Relaxed structures: Cmcm Nb2B3(111) on Fm-3m Cu(100)

2 cells of Nb2B3(111) on 14 of Cu(100), with [10-1] along [051]; the film is strained by +0.8% and −0.7% in the plane and +0.1% along its normal. The learned potential PET-MAD placed the film on the substrate, for up to three pairs of terminations. DFT then relaxed up to 6 Å on each side of the interface, with the rest of the substrate held and the rest of the film rigid, and the same atoms of each slab alone.

The interface (72 B, 98 Cu and 48 Nb atoms), relaxed in r2SCAN+rVV10:
218
Lattice="-7.5718 5.0479 0 -2.5239 -10.0957 0 0 0 38.4" pbc="T T F"
Cu -5.048 -7.573 6.807
Cu -2.524 -7.573 6.807
Cu -7.572 -5.049 6.807
Cu -5.048 -5.049 6.807
Cu -2.524 -5.049 6.807
Cu -7.572 -2.525 6.807
Cu -5.048 -2.525 6.807
Cu -2.524 -2.525 6.807
Cu -7.572 -0.001 6.807
Cu -5.048 -0.001 6.807
Cu -2.524 -0.001 6.807
Cu 0 -0.001 6.807
Cu -7.572 2.523 6.807
Cu -5.048 2.523 6.807
Cu -3.787 -8.835 8.525
Cu -6.311 -6.311 8.525
Cu -3.787 -6.311 8.525
Cu -8.834 -3.787 8.525
Cu -6.31 -3.787 8.525
Cu -3.787 -3.787 8.525
Cu -1.263 -3.787 8.525
Cu -8.834 -1.263 8.525
Cu -6.31 -1.263 8.525
Cu -3.787 -1.263 8.525
Cu -1.263 -1.263 8.525
Cu -6.31 1.261 8.525
Cu -3.787 1.261 8.525
Cu -6.311 3.784 8.525
Cu -2.523 -10.095 10.303
Cu -5.047 -7.571 10.303
Cu -2.523 -7.571 10.303
Cu -7.571 -5.047 10.303
Cu -5.047 -5.047 10.303
Cu -2.523 -5.047 10.303
Cu -7.571 -2.523 10.303
Cu -5.047 -2.523 10.303
Cu -2.523 -2.523 10.303
Cu -7.571 0.001 10.303
Cu -5.047 0.001 10.303
Cu -2.523 0.001 10.303
Cu -7.571 2.525 10.303
Cu -5.047 2.525 10.303
Cu -3.786 -8.834 12.057
Cu -6.31 -6.31 12.057
Cu -3.786 -6.31 12.057
Cu -8.834 -3.786 12.057
Cu -6.31 -3.786 12.057
Cu -3.786 -3.786 12.057
Cu -1.262 -3.786 12.057
Cu -8.834 -1.262 12.057
Cu -6.31 -1.262 12.057
Cu -3.786 -1.262 12.057
Cu -1.262 -1.262 12.057
Cu -6.31 1.262 12.057
Cu -3.786 1.262 12.057
Cu -6.31 3.786 12.057
Cu -5.048 -7.604 13.83
Cu -2.58 -7.647 13.836
Cu -2.575 -5.002 13.766
Cu -7.556 -2.538 13.827
Cu -2.48 -2.48 13.831
Cu -7.536 0.004 13.791
Cu -7.582 -5.06 13.853
Cu -5.071 -4.995 13.867
Cu -5.016 -2.494 13.881
Cu -0.017 -0.057 13.87
Cu -5.009 0.006 13.884
Cu -2.51 -0.021 13.865
Cu -7.564 2.544 13.851
Cu -5.061 2.512 13.856
Cu -8.93 -1.224 15.357
Cu -6.286 -6.346 15.549
Cu -3.828 -6.279 15.545
Cu -1.241 -3.803 15.517
Cu -8.861 -3.85 15.586
Cu -6.335 -3.704 15.647
Cu -6.319 -1.209 15.646
Cu -6.352 1.244 15.607
Cu -3.838 -9.032 15.682
Cu -3.647 -3.684 15.653
Cu -3.639 -1.275 15.665
Cu -3.73 1.333 15.687
Cu -6.329 3.756 15.703
Cu -1.157 -1.415 15.986
Cu -7.887 -2.295 17.125
Cu -2.811 -7.569 17.178
Cu -4.886 -4.895 17.183
Cu -4.859 0.011 17.213
Cu -7.347 -5.271 17.329
Cu -1.626 -5.156 17.472
Cu -5.135 -2.404 17.527
Cu -2.398 -0.082 17.638
Cu -7.777 1.817 17.642
Cu -5.449 2.399 17.552
Cu -5.446 -7.385 17.723
Cu -9.718 -4.851 17.725
Cu -2.75 -2.969 18.254
Cu -6.742 -0.49 18.473
B -5.782 -5.404 18.943
B -9.485 -2.889 18.949
B -4.786 -3.916 19.094
B -8.583 -1.418 19.1
Nb -3.413 -5.919 19.155
Nb -7.13 -3.399 19.192
Nb -0.568 -1.493 19.547
B -2.835 -0.88 19.521
B -6.596 1.669 19.46
Nb -4.306 1.001 19.572
Nb -3.968 -8.803 19.762
B -5.475 -6.941 19.848
Nb -7.793 -6.297 19.813
B -9.236 -4.419 19.832
B -3.482 -3.869 20.274
B -7.275 -1.347 20.343
Nb -1.123 -4.382 20.406
Nb -4.898 -1.864 20.443
B -2.513 -2.376 20.451
B -6.288 0.163 20.486
B -4.13 -6.852 21.139
B -7.918 -4.33 21.153
Nb -5.514 -4.837 21.259
Nb -9.297 -2.302 21.254
B -3.157 -5.333 21.363
B -6.943 -2.811 21.391
B -1.18 -2.281 21.726
B -4.963 0.249 21.744
Nb -2.67 -0.408 21.838
Nb -6.461 2.117 21.825
Nb -3.588 2.382 22.035
Nb -7.379 4.909 22.029
B -3.823 -8.363 22.116
B -7.61 -5.834 22.133
B -1.841 -5.292 22.555
B -5.621 -2.771 22.568
Nb -3.242 -3.285 22.666
Nb -7.029 -0.756 22.671
B -4.655 -1.262 22.767
B -8.444 1.26 22.752
B -2.478 -8.257 23.374
B -6.261 -5.734 23.379
Nb -3.879 -6.243 23.496
Nb -7.669 -3.717 23.505
B -5.286 -4.227 23.59
B -9.073 -1.702 23.585
B -3.313 -1.176 24.004
B -7.099 1.351 24
Nb -1.022 -1.832 24.093
Nb -4.808 0.694 24.098
Nb -1.934 0.977 24.304
Nb -5.72 3.501 24.304
B -5.951 -7.227 24.387
B -9.737 -4.703 24.387
B -3.979 -4.185 24.811
B -7.765 -1.661 24.811
Nb -1.607 -4.718 24.913
Nb -5.393 -2.194 24.913
B -3.005 -2.692 25.023
B -6.791 -0.168 25.023
B -4.614 -7.145 25.625
B -8.4 -4.621 25.625
Nb -2.226 -7.642 25.734
Nb -6.012 -5.118 25.734
B -3.64 -5.652 25.836
B -7.426 -3.128 25.836
B -1.668 -2.609 26.26
Nb -3.161 -0.718 26.343
B -5.454 -0.085 26.26
Nb -6.947 1.806 26.343
B -4.31 -8.648 26.641
B -8.096 -6.124 26.641
Nb -0.288 -0.436 26.561
Nb -4.074 2.088 26.561
B -2.345 -5.604 27.058
B -6.13 -3.08 27.058
Nb -3.756 -3.601 27.159
Nb -7.542 -1.077 27.159
B -1.37 -4.1 27.268
B -5.156 -1.576 27.268
B -2.984 -8.563 27.891
B -6.77 -6.039 27.891
Nb -4.385 -6.543 28.003
Nb -8.171 -4.019 28.003
B -2.015 -7.064 28.092
B -5.801 -4.54 28.092
B -3.816 -1.481 28.519
B -7.602 1.043 28.519
Nb -1.516 -2.127 28.611
Nb -5.302 0.397 28.611
Nb -2.443 0.658 28.789
Nb -6.229 3.182 28.789
B -0.145 0.019 28.916
B -3.931 2.543 28.916
B -4.476 -4.503 29.306
B -8.262 -1.979 29.306
Nb -2.116 -5.006 29.362
Nb -5.902 -2.482 29.362
B -3.501 -2.986 29.522
B -7.287 -0.462 29.522
Nb -2.74 -7.93 30.207
Nb -6.526 -5.406 30.207
B -5.14 -7.467 30.253
B -8.925 -4.943 30.253
B -4.185 -5.981 30.487
B -7.971 -3.457 30.487
Nb -3.656 -1.031 30.803
Nb -7.442 1.493 30.803
B -2.155 -2.881 30.917
B -5.941 -0.357 30.917
Nb -0.781 -0.728 31.046
Nb -4.567 1.796 31.046
B -2.307 1.072 31.083
B -6.093 3.596 31.083
B -2.785 -5.861 31.494
Nb -4.256 -3.872 31.497
B -6.571 -3.337 31.494
Nb -8.041 -1.348 31.497
B -1.861 -4.452 31.674
B -5.647 -1.928 31.674

The strained slab of Cmcm Nb2B3(111) alone (72 B and 48 Nb atoms), relaxed in r2SCAN+rVV10:
120
Lattice="-7.5718 5.0479 0 -2.5239 -10.0957 0 0 0 25.92" pbc="T T F"
B -2.017 -7.906 6.599
B -5.803 -5.382 6.599
Nb -3.431 -5.954 6.782
B -4.885 -3.977 6.771
Nb -7.217 -3.43 6.782
B -8.671 -1.453 6.771
Nb -0.551 -1.508 7.245
B -2.833 -0.79 7.197
Nb -4.337 1.016 7.245
B -6.619 1.734 7.197
B -5.522 -6.965 7.283
B -9.308 -4.441 7.283
Nb -4.018 -8.804 7.48
Nb -7.804 -6.28 7.48
B -3.475 -3.835 7.736
B -7.261 -1.311 7.736
B -2.537 -2.365 8.004
B -6.323 0.159 8.004
Nb -1.128 -4.406 8.059
Nb -4.914 -1.882 8.059
B -4.158 -6.844 8.767
B -7.944 -4.32 8.767
Nb -5.549 -4.832 8.922
Nb -9.334 -2.308 8.922
B -3.189 -5.328 8.968
B -6.975 -2.804 8.968
B -1.21 -2.281 9.359
B -4.996 0.243 9.359
Nb -2.688 -0.398 9.492
Nb -6.474 2.126 9.492
Nb -3.605 2.384 9.671
Nb -7.391 4.908 9.671
B -3.833 -8.348 9.777
B -7.619 -5.824 9.777
B -1.853 -5.295 10.175
B -5.639 -2.771 10.175
Nb -3.259 -3.285 10.286
Nb -7.044 -0.761 10.286
B -4.676 -1.271 10.386
B -8.462 1.253 10.386
B -2.494 -8.257 11.023
B -6.279 -5.733 11.023
Nb -3.891 -6.237 11.125
Nb -7.677 -3.713 11.125
B -5.302 -4.223 11.229
B -9.088 -1.699 11.229
B -3.34 -1.183 11.643
B -7.126 1.341 11.643
Nb -1.04 -1.83 11.729
Nb -4.826 0.693 11.729
Nb -1.952 0.977 11.939
Nb -5.738 3.501 11.939
B -5.969 -7.227 12.023
B -9.755 -4.703 12.023
B -3.997 -4.185 12.446
B -7.783 -1.661 12.446
Nb -1.625 -4.718 12.548
Nb -5.411 -2.194 12.548
B -3.023 -2.692 12.658
B -6.809 -0.168 12.658
B -4.632 -7.145 13.259
B -8.418 -4.621 13.259
Nb -2.244 -7.642 13.369
Nb -6.03 -5.118 13.369
B -3.658 -5.652 13.471
B -7.444 -3.128 13.471
B -1.686 -2.609 13.895
B -5.472 -0.085 13.895
Nb -3.179 -0.718 13.979
Nb -6.965 1.806 13.979
Nb -0.306 -0.436 14.196
Nb -4.092 2.088 14.196
B -4.328 -8.648 14.276
B -8.114 -6.124 14.276
B -2.363 -5.604 14.693
B -6.148 -3.08 14.693
Nb -3.774 -3.601 14.794
Nb -7.56 -1.077 14.794
B -1.388 -4.1 14.903
B -5.174 -1.576 14.903
B -3.002 -8.563 15.526
B -6.788 -6.039 15.526
Nb -4.403 -6.543 15.638
Nb -8.189 -4.018 15.638
B -2.033 -7.064 15.727
B -5.819 -4.54 15.727
Nb -1.534 -2.127 16.247
B -3.834 -1.481 16.154
Nb -5.32 0.397 16.247
B -7.62 1.043 16.154
Nb -2.461 0.658 16.424
Nb -6.247 3.182 16.424
B -0.163 0.019 16.55
B -3.948 2.543 16.55
B -4.494 -4.503 16.941
B -8.28 -1.979 16.941
Nb -2.134 -5.006 16.997
Nb -5.92 -2.482 16.997
B -3.519 -2.986 17.157
B -7.305 -0.462 17.157
Nb -2.758 -7.93 17.842
Nb -6.544 -5.406 17.842
B -5.157 -7.467 17.888
B -8.943 -4.943 17.888
B -4.203 -5.981 18.122
B -7.989 -3.457 18.122
Nb -3.674 -1.031 18.438
Nb -7.46 1.493 18.438
B -2.173 -2.881 18.552
B -5.959 -0.357 18.552
Nb -0.799 -0.728 18.681
B -2.325 1.072 18.718
Nb -4.585 1.796 18.681
B -6.11 3.596 18.718
B -2.803 -5.861 19.128
Nb -4.273 -3.872 19.132
B -6.589 -3.337 19.128
Nb -8.059 -1.348 19.132
B -1.879 -4.452 19.309
B -5.665 -1.928 19.309

The interface (72 B, 98 Cu and 48 Nb atoms), relaxed in r2SCAN+rVV10:
218
Lattice="-7.5718 5.0479 0 -2.5239 -10.0957 0 0 0 38.4" pbc="T T F"
Cu -5.048 -7.573 6.683
Cu -2.524 -7.573 6.683
Cu -7.572 -5.049 6.683
Cu -5.048 -5.049 6.683
Cu -2.524 -5.049 6.683
Cu -7.572 -2.525 6.683
Cu -5.048 -2.525 6.683
Cu -2.524 -2.525 6.683
Cu -7.572 -0.001 6.683
Cu -5.048 -0.001 6.683
Cu -2.524 -0.001 6.683
Cu 0 -0.001 6.683
Cu -7.572 2.523 6.683
Cu -5.048 2.523 6.683
Cu -3.787 -8.835 8.401
Cu -6.311 -6.311 8.401
Cu -3.787 -6.311 8.401
Cu -8.834 -3.787 8.401
Cu -6.31 -3.787 8.401
Cu -3.787 -3.787 8.401
Cu -1.263 -3.787 8.401
Cu -8.834 -1.263 8.401
Cu -6.31 -1.263 8.401
Cu -3.787 -1.263 8.401
Cu -1.263 -1.263 8.401
Cu -6.31 1.261 8.401
Cu -3.787 1.261 8.401
Cu -6.311 3.784 8.401
Cu -2.523 -10.095 10.178
Cu -5.047 -7.571 10.178
Cu -2.523 -7.571 10.178
Cu -7.571 -5.047 10.178
Cu -5.047 -5.047 10.178
Cu -2.523 -5.047 10.178
Cu -7.571 -2.523 10.178
Cu -5.047 -2.523 10.178
Cu -2.523 -2.523 10.178
Cu -7.571 0.001 10.178
Cu -5.047 0.001 10.178
Cu -2.523 0.001 10.178
Cu -7.571 2.525 10.178
Cu -5.047 2.525 10.178
Cu -3.786 -8.834 11.932
Cu -6.31 -6.31 11.932
Cu -3.786 -6.31 11.932
Cu -8.834 -3.786 11.932
Cu -6.31 -3.786 11.932
Cu -3.786 -3.786 11.932
Cu -1.262 -3.786 11.932
Cu -8.834 -1.262 11.932
Cu -6.31 -1.262 11.932
Cu -3.786 -1.262 11.932
Cu -1.262 -1.262 11.932
Cu -6.31 1.262 11.932
Cu -3.786 1.262 11.932
Cu -6.31 3.786 11.932
Cu -2.485 -7.553 13.683
Cu -5.064 -7.513 13.682
Cu -5.067 -5.051 13.707
Cu -2.566 -5.08 13.688
Cu -10.055 -5.042 13.71
Cu -2.553 -2.552 13.689
Cu -7.556 -2.543 13.745
Cu -5.061 -2.548 13.74
Cu -7.548 -0.033 13.698
Cu -2.565 -0.004 13.731
Cu -7.546 2.525 13.711
Cu -5.062 2.576 13.729
Cu -7.545 -5.028 13.767
Cu -5.035 -0.018 13.773
Cu -3.762 -8.745 15.295
Cu -1.28 -3.85 15.324
Cu -1.284 -1.279 15.387
Cu -3.827 1.417 15.433
Cu -3.864 -3.923 15.507
Cu -8.874 -1.274 15.485
Cu -6.308 -1.282 15.51
Cu -6.331 1.271 15.531
Cu -6.279 3.86 15.549
Cu -3.769 -6.335 15.576
Cu -6.219 -6.22 15.624
Cu -6.269 -3.803 15.632
Cu -8.798 -3.743 15.579
Cu -3.748 -1.504 15.593
Cu -2.532 0.164 16.889
Cu -2.689 -9.96 17.094
Cu -4.957 -0.04 17.085
Cu -7.748 2.54 17.072
Cu -7.491 -2.455 17.214
Cu -5.034 2.654 17.237
Cu -2.487 -3.493 17.327
Cu -7.777 -0.002 17.287
Cu -4.028 -7.788 17.582
Cu -4.85 -5.143 17.608
Cu -7.53 -4.977 17.613
Cu -2.447 -6.029 17.712
Cu -4.935 -2.63 17.66
Cu -9.208 -3.268 18.616
B -0.966 -3.274 18.842
Nb -2.451 -1.37 18.897
B -4.753 -0.73 18.948
Nb -6.246 1.196 19.018
B -3.605 -9.346 19.128
Nb -3.426 1.4 19.111
B -7.373 -6.774 19.215
Nb -7.111 3.933 19.178
B -1.635 -6.287 19.631
B -5.418 -3.78 19.557
B -8.238 0.227 19.714
Nb -3.064 -4.25 19.788
B -4.457 -2.276 19.763
Nb -6.841 -1.725 19.761
B -6.024 -6.71 20.333
B -9.837 -4.196 20.416
Nb -3.684 -7.222 20.521
B -5.079 -5.228 20.513
Nb -7.439 -4.711 20.555
B -8.865 -2.681 20.628
B -3.101 -2.165 21.049
B -6.903 0.348 21.081
Nb -0.807 -2.807 21.154
Nb -4.583 -0.279 21.177
Nb -1.726 -0.016 21.332
B -3.224 1.879 21.426
Nb -5.511 2.508 21.384
B -7.005 4.401 21.46
B -3.791 -5.181 21.849
B -7.557 -2.651 21.858
Nb -5.172 -3.175 21.96
Nb -8.971 -0.647 21.977
B -2.804 -3.677 22.065
B -6.587 -1.152 22.068
B -4.401 -8.131 22.651
B -8.179 -5.603 22.668
Nb -5.797 -6.117 22.776
Nb -9.59 -3.589 22.778
B -3.434 -6.623 22.868
B -7.209 -4.097 22.878
B -1.457 -3.588 23.314
B -5.244 -1.071 23.32
Nb -2.944 -1.711 23.401
Nb -6.734 0.815 23.41
Nb -3.851 1.1 23.614
Nb -7.643 3.626 23.614
B -1.57 0.46 23.687
B -5.357 2.983 23.702
B -2.129 -6.595 24.11
B -5.911 -4.071 24.112
Nb -3.532 -4.592 24.229
Nb -7.316 -2.065 24.231
B -4.936 -2.571 24.325
B -8.722 -0.047 24.325
B -2.759 -9.548 24.926
B -6.545 -7.024 24.926
Nb -4.157 -7.521 25.036
Nb -7.943 -4.997 25.036
B -5.571 -5.531 25.138
B -9.357 -3.007 25.138
Nb -1.306 -3.121 25.645
B -3.599 -2.488 25.562
Nb -5.092 -0.597 25.645
B -7.385 0.036 25.562
Nb -2.22 -0.315 25.863
B -3.713 1.577 25.946
Nb -6.005 2.209 25.863
B -7.499 4.101 25.946
B -4.265 -5.477 26.37
B -8.05 -2.953 26.37
Nb -1.892 -6.009 26.472
Nb -5.678 -3.485 26.472
B -3.296 -3.98 26.584
B -7.082 -1.456 26.584
B -4.911 -8.438 27.172
B -8.697 -5.914 27.172
Nb -2.523 -8.938 27.279
Nb -6.309 -6.414 27.279
B -3.939 -6.933 27.377
B -7.725 -4.409 27.377
B -1.958 -3.881 27.838
B -5.743 -1.357 27.838
Nb -3.45 -2.014 27.919
Nb -7.236 0.51 27.919
Nb -0.586 -1.734 28.128
Nb -4.372 0.79 28.128
B -2.09 0.146 28.211
B -5.876 2.67 28.211
B -2.629 -6.885 28.611
B -6.415 -4.361 28.611
Nb -4.048 -4.887 28.702
Nb -7.834 -2.363 28.702
B -1.646 -5.379 28.84
B -5.432 -2.855 28.84
B -0.744 0.234 29.425
B -4.53 2.758 29.425
Nb -4.671 -7.819 29.48
Nb -8.457 -5.295 29.48
B -2.283 -8.357 29.62
B -6.069 -5.833 29.62
Nb -1.821 -3.441 30.139
Nb -5.607 -0.917 30.139
B -4.108 -2.768 30.214
B -7.894 -0.244 30.214
Nb -2.706 -0.593 30.35
Nb -6.492 1.931 30.35
B -0.458 -1.299 30.58
B -4.244 1.225 30.58
Nb -2.43 -6.325 30.865
Nb -6.216 -3.801 30.865
B -3.774 -4.307 30.998
B -7.56 -1.783 30.998
B -4.747 -5.72 31.088
B -8.532 -3.196 31.088
Nb -3.016 -9.212 31.614
Nb -6.802 -6.688 31.614
B -2.817 1.405 31.592
B -6.603 3.929 31.592
B -4.421 -7.284 31.798
B -8.207 -4.76 31.798

The strained slab of Cmcm Nb2B3(111) alone (72 B and 48 Nb atoms), relaxed in r2SCAN+rVV10:
120
Lattice="-7.5718 5.0479 0 -2.5239 -10.0957 0 0 0 25.92" pbc="T T F"
B -0.988 -3.193 6.495
B -4.774 -0.669 6.495
Nb -2.472 -1.363 6.56
Nb -6.258 1.16 6.56
B -1.169 0.692 6.845
Nb -3.41 1.363 6.771
B -4.955 3.216 6.845
Nb -7.196 3.887 6.771
B -4.487 -2.282 7.226
B -8.273 0.242 7.225
B -1.662 -6.238 7.294
B -5.448 -3.714 7.294
Nb -3.039 -4.21 7.435
Nb -6.824 -1.686 7.435
B -6.04 -6.703 7.869
B -9.825 -4.179 7.869
B -5.087 -5.218 8.069
B -8.872 -2.694 8.069
Nb -3.669 -7.231 8.154
Nb -7.455 -4.707 8.154
B -3.127 -2.143 8.677
B -6.913 0.381 8.677
Nb -0.815 -2.781 8.796
Nb -4.6 -0.257 8.796
Nb -1.754 -0.03 8.996
B -3.238 1.89 9.047
Nb -5.54 2.494 8.996
B -7.023 4.414 9.047
B -3.801 -5.167 9.456
B -7.587 -2.643 9.456
Nb -5.183 -3.155 9.606
Nb -8.969 -0.631 9.606
B -2.815 -3.664 9.694
B -6.6 -1.14 9.694
B -4.409 -8.126 10.269
B -8.195 -5.602 10.269
Nb -5.816 -6.114 10.383
Nb -9.602 -3.59 10.383
B -3.441 -6.618 10.477
B -7.227 -4.094 10.477
B -1.474 -3.582 10.943
B -5.26 -1.058 10.943
Nb -2.957 -1.704 11.027
Nb -6.743 0.82 11.027
Nb -3.867 1.106 11.24
Nb -7.653 3.63 11.24
B -1.581 0.474 11.318
B -5.367 2.998 11.318
B -2.14 -6.59 11.725
B -5.926 -4.066 11.725
Nb -3.543 -4.591 11.849
Nb -7.329 -2.067 11.849
B -4.947 -2.565 11.944
B -8.733 -0.041 11.944
B -2.77 -9.541 12.546
B -6.555 -7.018 12.546
Nb -4.168 -7.515 12.655
Nb -7.954 -4.991 12.655
B -5.582 -5.525 12.757
B -9.368 -3.001 12.757
B -3.609 -2.482 13.181
B -7.395 0.042 13.181
Nb -1.317 -3.115 13.265
Nb -5.103 -0.591 13.265
Nb -2.23 -0.308 13.482
Nb -6.016 2.216 13.482
B -3.723 1.583 13.565
B -7.509 4.107 13.565
B -4.275 -5.471 13.989
B -8.061 -2.947 13.989
Nb -1.903 -6.003 14.091
Nb -5.689 -3.479 14.091
B -3.306 -3.973 14.203
B -7.092 -1.45 14.203
B -4.921 -8.432 14.792
B -8.707 -5.908 14.792
Nb -2.534 -8.932 14.898
Nb -6.319 -6.408 14.898
B -3.95 -6.927 14.997
B -7.735 -4.403 14.997
B -1.968 -3.874 15.457
Nb -3.461 -2.008 15.539
B -5.754 -1.351 15.457
Nb -7.246 0.516 15.539
Nb -0.597 -1.728 15.747
Nb -4.383 0.796 15.747
B -2.1 0.153 15.83
B -5.886 2.677 15.83
B -2.639 -6.879 16.231
B -6.425 -4.355 16.231
Nb -4.058 -4.881 16.322
Nb -7.844 -2.357 16.322
B -1.657 -5.373 16.459
B -5.443 -2.849 16.459
B -0.754 0.24 17.044
B -4.54 2.764 17.044
Nb -4.682 -7.813 17.099
Nb -8.468 -5.289 17.099
B -2.293 -8.35 17.239
B -6.079 -5.827 17.239
Nb -1.832 -3.435 17.758
B -4.118 -2.762 17.833
Nb -5.618 -0.911 17.758
B -7.904 -0.238 17.833
Nb -2.716 -0.587 17.97
Nb -6.502 1.937 17.97
B -0.468 -1.293 18.199
B -4.254 1.231 18.199
Nb -2.44 -6.319 18.484
Nb -6.226 -3.795 18.484
B -3.785 -4.301 18.617
B -7.57 -1.777 18.617
B -4.757 -5.714 18.707
B -8.543 -3.19 18.707
Nb -3.027 -9.206 19.233
Nb -6.813 -6.682 19.233
B -2.827 1.411 19.211
B -6.613 3.935 19.211
B -4.431 -7.278 19.418
B -8.217 -4.754 19.418
